Relaxed structures from a DFT study of atomic H adsorbed on α-cristobalite SiO2(101) with 4.9 F per nm²

They can include metastable forms and reference structures, such as a clean host or a free molecule. Learned potentials proposed many of the starting structures, and made any amorphous part.

A slab (F8H9O56Si32, net moment 1 μB), relaxed in r2SCAN+rVV10 with the first 40 atoms held:
105
Lattice="12.8567 0 0 -2.0524 12.6918 0 0 0 25" pbc="T T F"
H 7.08 2.814 5
H 3.353 5.987 5
H -0.375 9.16 5
H 8.755 12.333 5
H 1.73 0.184 5.474
H 10.859 3.357 5.474
H 7.132 6.53 5.474
H 3.405 9.703 5.474
O 5.86 1.102 6.332
O 2.133 4.275 6.332
O 11.262 7.448 6.332
O 7.535 10.621 6.332
Si 6.589 2.542 6.355
Si 2.862 5.715 6.355
Si -0.866 8.888 6.355
Si 8.264 12.061 6.355
Si 2.254 0.294 6.843
O 9.267 0.518 6.773
Si 11.383 3.467 6.843
O 5.539 3.691 6.773
Si 7.656 6.64 6.843
O 1.812 6.864 6.773
Si 3.929 9.813 6.843
O 10.941 10.037 6.773
O 0 2.816 6.898
O 9.129 5.989 6.898
O 5.402 9.162 6.898
O 1.675 12.335 6.898
Si 5.232 0.017 7.345
O 2.383 1.84 7.29
Si 1.505 3.19 7.345
O 11.512 5.013 7.29
Si 10.634 6.363 7.345
O 7.785 8.186 7.29
Si 6.907 9.536 7.345
O 4.058 11.358 7.29
O 7.806 2.577 7.414
O 4.078 5.75 7.414
O 0.351 8.923 7.414
O 9.48 12.096 7.414
Si 9.104 1.718 7.845
Si 5.376 4.892 7.845
Si 1.649 8.064 7.845
Si 10.778 11.237 7.845
O 10.408 2.673 7.866
O 6.68 5.846 7.865
O 2.953 9.019 7.865
O -0.775 12.193 7.865
O 5.263 0.648 8.833
O 1.536 3.821 8.833
O 10.664 6.993 8.833
O 6.937 10.166 8.833
O 8.902 1.125 9.331
O 5.174 4.298 9.33
O 1.447 7.471 9.33
O 10.581 10.639 9.329
Si 4.702 0.378 10.32
O 0.222 2.125 10.318
Si 0.975 3.554 10.321
O 9.358 5.293 10.32
Si 10.105 6.725 10.322
O 5.629 8.464 10.317
Si 6.377 9.897 10.321
O 1.9 11.638 10.314
O 3.662 1.542 10.724
O -0.063 4.72 10.725
O 9.065 7.889 10.726
O 5.336 11.06 10.725
Si 9.507 1.284 10.822
Si 5.78 4.457 10.822
Si 2.054 7.631 10.821
Si -1.672 10.804 10.821
O 10.976 0.622 10.898
O 7.25 3.795 10.895
O 3.523 6.966 10.895
O -0.203 10.141 10.904
O 9.654 2.84 11.231
O 5.927 6.012 11.231
O 2.203 9.187 11.226
O -1.525 12.363 11.216
Si 12.486 1 11.306
Si 8.758 4.172 11.31
Si 5.031 7.345 11.308
Si 1.308 10.519 11.309
O 5.912 0.413 11.387
O 2.186 3.587 11.387
O 11.316 6.763 11.387
O 7.587 9.933 11.387
O 8.518 0.517 11.834
Si 3.494 2.741 11.793
O 4.792 3.69 11.834
Si -0.231 5.919 11.794
O 1.066 6.868 11.835
Si 8.897 9.09 11.794
O 10.192 10.041 11.832
Si 5.169 12.26 11.794
F 12.534 1.557 12.776
F 8.8 4.734 12.777
F 5.074 7.909 12.774
F 1.363 11.084 12.775
F 3.29 2.145 13.227
F -0.435 5.322 13.228
F 8.696 8.496 13.229
F 4.965 11.665 13.228
H -1.222 11.579 14.047

A slab (F8H9O56Si32, net moment 1 μB), relaxed in r2SCAN+rVV10 with the first 40 atoms held:
105
Lattice="12.8567 0 0 -2.0524 12.6918 0 0 0 25" pbc="T T F"
H 7.08 2.814 5
H 3.353 5.987 5
H -0.375 9.16 5
H 8.755 12.333 5
H 1.73 0.184 5.474
H 10.859 3.357 5.474
H 7.132 6.53 5.474
H 3.405 9.703 5.474
O 5.86 1.102 6.332
O 2.133 4.275 6.332
O 11.262 7.448 6.332
O 7.535 10.621 6.332
Si 6.589 2.542 6.355
Si 2.862 5.715 6.355
Si -0.866 8.888 6.355
Si 8.264 12.061 6.355
Si 2.254 0.294 6.843
O 9.267 0.518 6.773
Si 11.383 3.467 6.843
O 5.539 3.691 6.773
Si 7.656 6.64 6.843
O 1.812 6.864 6.773
Si 3.929 9.813 6.843
O 10.941 10.037 6.773
O 0 2.816 6.898
O 9.129 5.989 6.898
O 5.402 9.162 6.898
O 1.675 12.335 6.898
Si 5.232 0.017 7.345
O 2.383 1.84 7.29
Si 1.505 3.19 7.345
O 11.512 5.013 7.29
Si 10.634 6.363 7.345
O 7.785 8.186 7.29
Si 6.907 9.536 7.345
O 4.058 11.358 7.29
O 7.806 2.577 7.414
O 4.078 5.75 7.414
O 0.351 8.923 7.414
O 9.48 12.096 7.414
Si 9.104 1.718 7.845
Si 5.376 4.891 7.845
Si 1.649 8.064 7.845
Si 10.778 11.238 7.845
O 10.408 2.673 7.866
O 6.68 5.846 7.865
O 2.953 9.019 7.865
O -0.774 12.192 7.865
O 5.265 0.646 8.833
O 1.536 3.818 8.834
O 10.664 6.994 8.833
O 6.938 10.166 8.832
O 8.9 1.125 9.33
O 5.175 4.297 9.33
O 1.448 7.47 9.33
O 10.577 10.644 9.331
Si 4.711 0.372 10.323
O 0.243 2.107 10.322
Si 0.984 3.543 10.324
O 9.37 5.281 10.314
Si 10.111 6.717 10.322
O 5.641 8.456 10.316
Si 6.385 9.891 10.322
O 1.916 11.629 10.316
O 3.668 1.531 10.733
O -0.061 4.701 10.734
O 9.065 7.871 10.737
O 5.342 11.049 10.734
Si 9.513 1.279 10.818
Si 5.787 4.451 10.82
Si 2.059 7.624 10.82
Si -1.668 10.795 10.82
O 10.984 0.619 10.88
O 7.257 3.79 10.887
O 3.529 6.963 10.888
O -0.196 10.137 10.884
O 9.659 2.832 11.234
O 5.932 6.006 11.233
O 2.205 9.178 11.234
O -1.527 12.348 11.24
Si 12.49 0.991 11.309
Si 8.765 4.166 11.306
Si 5.037 7.339 11.306
Si 1.311 10.512 11.306
O 5.924 0.408 11.386
O 2.198 3.584 11.385
O 11.326 6.754 11.383
O 7.6 9.928 11.382
O 8.53 0.509 11.832
Si 3.504 2.735 11.796
O 4.804 3.68 11.834
Si -0.225 5.907 11.796
O 1.075 6.852 11.832
Si 8.904 9.079 11.798
O 10.21 10.015 11.831
Si 5.178 12.254 11.797
F 12.521 1.558 12.775
F 8.803 4.734 12.771
F 5.075 7.905 12.772
F 1.347 11.078 12.771
F 3.297 2.146 13.232
F -0.432 5.32 13.233
F 8.694 8.495 13.236
F 4.976 11.666 13.234
H 8.595 11.856 13.541

A slab (F8H9O56Si32, net moment 1 μB), relaxed in r2SCAN+rVV10 with the first 40 atoms held:
105
Lattice="12.8567 0 0 -2.0524 12.6918 0 0 0 25" pbc="T T F"
H 7.08 2.814 5
H 3.353 5.987 5
H -0.375 9.16 5
H 8.755 12.333 5
H 1.73 0.184 5.474
H 10.859 3.357 5.474
H 7.132 6.53 5.474
H 3.405 9.703 5.474
O 5.86 1.102 6.332
O 2.133 4.275 6.332
O 11.262 7.448 6.332
O 7.535 10.621 6.332
Si 6.589 2.542 6.355
Si 2.862 5.715 6.355
Si -0.866 8.888 6.355
Si 8.264 12.061 6.355
Si 2.254 0.294 6.843
O 9.267 0.518 6.773
Si 11.383 3.467 6.843
O 5.539 3.691 6.773
Si 7.656 6.64 6.843
O 1.812 6.864 6.773
Si 3.929 9.813 6.843
O 10.941 10.037 6.773
O 0 2.816 6.898
O 9.129 5.989 6.898
O 5.402 9.162 6.898
O 1.675 12.335 6.898
Si 5.232 0.017 7.345
O 2.383 1.84 7.29
Si 1.505 3.19 7.345
O 11.512 5.013 7.29
Si 10.634 6.363 7.345
O 7.785 8.186 7.29
Si 6.907 9.536 7.345
O 4.058 11.358 7.29
O 7.806 2.577 7.414
O 4.078 5.75 7.414
O 0.351 8.923 7.414
O 9.48 12.096 7.414
Si 9.104 1.718 7.845
Si 5.377 4.891 7.845
Si 1.649 8.065 7.845
Si 10.778 11.238 7.845
O 10.408 2.673 7.866
O 6.68 5.847 7.865
O 2.953 9.019 7.865
O -0.775 12.192 7.865
O 5.262 0.647 8.833
O 1.535 3.82 8.833
O 10.665 6.994 8.833
O 6.938 10.167 8.833
O 8.902 1.124 9.33
O 5.179 4.293 9.329
O 1.447 7.471 9.331
O 10.576 10.644 9.33
Si 4.704 0.379 10.322
O 0.229 2.117 10.316
Si 0.975 3.55 10.321
O 9.357 5.291 10.315
Si 10.105 6.724 10.321
O 5.627 8.469 10.318
Si 6.378 9.899 10.321
O 1.905 11.637 10.32
O 3.663 1.541 10.727
O -0.066 4.712 10.726
O 9.064 7.886 10.726
O 5.34 11.064 10.726
Si 9.509 1.284 10.821
Si 5.783 4.457 10.821
Si 2.053 7.629 10.822
Si -1.673 10.802 10.821
O 10.978 0.62 10.894
O 7.252 3.795 10.903
O 3.523 6.967 10.896
O -0.204 10.14 10.893
O 9.658 2.84 11.227
O 5.93 6.016 11.216
O 2.199 9.184 11.232
O -1.527 12.357 11.231
Si 12.487 0.998 11.308
Si 8.763 4.172 11.309
Si 5.032 7.346 11.306
Si 1.305 10.518 11.309
O 5.916 0.417 11.387
O 2.185 3.586 11.387
O 11.316 6.759 11.386
O 7.59 9.933 11.386
O 8.522 0.52 11.835
Si 3.495 2.743 11.794
O 4.791 3.693 11.832
Si -0.233 5.913 11.794
O 1.065 6.861 11.834
Si 8.897 9.087 11.794
O 10.196 10.034 11.834
Si 5.171 12.264 11.795
F 12.528 1.563 12.774
F 8.816 4.736 12.775
F 5.078 7.903 12.775
F 1.345 11.081 12.776
F 3.294 2.15 13.229
F -0.437 5.319 13.228
F 8.692 8.492 13.228
F 4.967 11.668 13.229
H 6.222 5.238 14.058

A slab (F8H9O56Si32, net moment 1 μB), relaxed in r2SCAN+rVV10 with the first 40 atoms held:
105
Lattice="12.8567 0 0 -2.0524 12.6918 0 0 0 25" pbc="T T F"
H 7.08 2.814 5
H 3.353 5.987 5
H -0.375 9.16 5
H 8.755 12.333 5
H 1.73 0.184 5.474
H 10.859 3.357 5.474
H 7.132 6.53 5.474
H 3.405 9.703 5.474
O 5.86 1.102 6.332
O 2.133 4.275 6.332
O 11.262 7.448 6.332
O 7.535 10.621 6.332
Si 6.589 2.542 6.355
Si 2.862 5.715 6.355
Si -0.866 8.888 6.355
Si 8.264 12.061 6.355
Si 2.254 0.294 6.843
O 9.267 0.518 6.773
Si 11.383 3.467 6.843
O 5.539 3.691 6.773
Si 7.656 6.64 6.843
O 1.812 6.864 6.773
Si 3.929 9.813 6.843
O 10.941 10.037 6.773
O 0 2.816 6.898
O 9.129 5.989 6.898
O 5.402 9.162 6.898
O 1.675 12.335 6.898
Si 5.232 0.017 7.345
O 2.383 1.84 7.29
Si 1.505 3.19 7.345
O 11.512 5.013 7.29
Si 10.634 6.363 7.345
O 7.785 8.186 7.29
Si 6.907 9.536 7.345
O 4.058 11.358 7.29
O 7.806 2.577 7.414
O 4.078 5.75 7.414
O 0.351 8.923 7.414
O 9.48 12.096 7.414
Si 9.104 1.718 7.844
Si 5.377 4.891 7.845
Si 1.648 8.065 7.843
Si 10.778 11.237 7.845
O 10.407 2.673 7.865
O 6.678 5.848 7.866
O 2.954 9.017 7.866
O -0.774 12.193 7.864
O 5.265 0.649 8.832
O 1.54 3.826 8.831
O 10.659 6.991 8.834
O 6.941 10.158 8.836
O 8.903 1.117 9.327
O 5.184 4.29 9.329
O 1.435 7.475 9.329
O 10.581 10.642 9.328
Si 4.709 0.383 10.322
O 0.221 2.132 10.309
Si 0.976 3.56 10.318
O 9.346 5.312 10.338
Si 10.097 6.745 10.328
O 5.621 8.484 10.342
Si 6.394 9.909 10.332
O 1.914 11.64 10.322
O 3.666 1.544 10.726
O -0.061 4.726 10.721
O 9.071 7.92 10.729
O 5.348 11.077 10.718
Si 9.518 1.287 10.813
Si 5.786 4.451 10.822
Si 2.04 7.636 10.817
Si -1.669 10.812 10.817
O 10.984 0.62 10.89
O 7.256 3.799 10.917
O 3.51 6.967 10.878
O -0.199 10.145 10.889
O 9.669 2.846 11.201
O 5.916 6.014 11.217
O 2.203 9.187 11.231
O -1.505 12.374 11.203
Si 12.494 1.002 11.297
Si 8.771 4.175 11.319
Si 5.017 7.337 11.282
Si 1.306 10.522 11.308
O 5.921 0.425 11.387
O 2.186 3.589 11.385
O 11.317 6.77 11.387
O 7.591 9.945 11.409
O 8.528 0.533 11.836
Si 3.494 2.744 11.792
O 4.792 3.694 11.835
Si -0.236 5.921 11.793
O 1.063 6.87 11.839
O 10.199 10.074 11.845
Si 5.181 12.273 11.788
Si 8.905 9.085 11.873
F 12.54 1.56 12.766
F 8.841 4.694 12.798
F 5.032 7.869 12.783
F 1.349 11.08 12.777
F 3.29 2.151 13.228
F -0.437 5.322 13.226
F 4.978 11.669 13.221
F 7.41 7.103 13.762
H 6.533 7.405 13.782

A slab (F8H9O56Si32, net moment 1 μB), relaxed in r2SCAN+rVV10 with the first 40 atoms held:
105
Lattice="12.8567 0 0 -2.0524 12.6918 0 0 0 25" pbc="T T F"
H 7.08 2.81 5
H 3.35 5.99 5
H -0.38 9.16 5
H 8.76 12.33 5
H 1.73 0.18 5.47
H 10.86 3.36 5.47
H 7.13 6.53 5.47
H 3.4 9.7 5.47
O 5.86 1.1 6.33
O 2.13 4.28 6.33
O 11.26 7.45 6.33
O 7.54 10.62 6.33
Si 6.59 2.54 6.36
Si 2.86 5.72 6.36
Si -0.87 8.89 6.36
Si 8.26 12.06 6.36
Si 2.25 0.29 6.84
O 9.27 0.52 6.77
Si 11.38 3.47 6.84
O 5.54 3.69 6.77
Si 7.66 6.64 6.84
O 1.81 6.86 6.77
Si 3.93 9.81 6.84
O 10.94 10.04 6.77
O 0 2.82 6.9
O 9.13 5.99 6.9
O 5.4 9.16 6.9
O 1.68 12.34 6.9
Si 5.23 0.02 7.34
O 2.38 1.84 7.29
Si 1.5 3.19 7.34
O 11.51 5.01 7.29
Si 10.63 6.36 7.34
O 7.78 8.19 7.29
Si 6.91 9.54 7.34
O 4.06 11.36 7.29
O 7.81 2.58 7.41
O 4.08 5.75 7.41
O 0.35 8.92 7.41
O 9.48 12.1 7.41
Si 9.105 1.719 7.844
Si 5.378 4.892 7.841
Si 1.648 8.062 7.841
Si 10.775 11.239 7.844
O 10.408 2.674 7.863
O 6.683 5.845 7.861
O 2.951 9.017 7.861
O -0.774 12.189 7.864
O 5.265 0.652 8.829
O 1.534 3.82 8.83
O 10.663 6.99 8.829
O 6.94 10.175 8.827
O 8.902 1.125 9.329
O 5.177 4.299 9.327
O 1.451 7.465 9.326
O 10.571 10.646 9.329
Si 4.702 0.384 10.316
O 0.226 2.121 10.319
Si 0.975 3.553 10.319
O 9.358 5.291 10.317
Si 10.105 6.724 10.318
O 5.631 8.467 10.305
Si 6.378 9.9 10.314
O 1.895 11.647 10.311
O 3.665 1.549 10.722
O -0.065 4.717 10.724
O 9.064 7.888 10.721
O 5.336 11.061 10.721
Si 9.507 1.284 10.821
Si 5.782 4.46 10.818
Si 2.056 7.633 10.817
Si -1.677 10.804 10.82
O 10.976 0.622 10.895
O 7.25 3.795 10.895
O 3.526 6.973 10.899
O -0.207 10.142 10.89
O 9.653 2.839 11.23
O 5.931 6.017 11.222
O 2.201 9.193 11.209
O -1.53 12.359 11.229
Si 12.485 1.001 11.309
Si 8.759 4.172 11.308
Si 5.037 7.35 11.302
Si 1.303 10.522 11.299
O 5.911 0.413 11.384
O 2.186 3.591 11.384
O 11.316 6.763 11.383
O 7.588 9.934 11.38
O 8.518 0.516 11.832
Si 3.496 2.747 11.791
O 4.792 3.698 11.832
Si -0.231 5.918 11.79
O 1.065 6.869 11.829
Si 8.896 9.088 11.79
O 10.193 10.036 11.832
Si 5.167 12.26 11.79
F 12.527 1.563 12.776
F 8.802 4.737 12.774
F 5.094 7.918 12.767
F 1.349 11.079 12.768
F 3.293 2.151 13.225
F -0.433 5.326 13.226
F 8.689 8.492 13.223
F 4.963 11.663 13.224
H 2.509 8.405 14.04
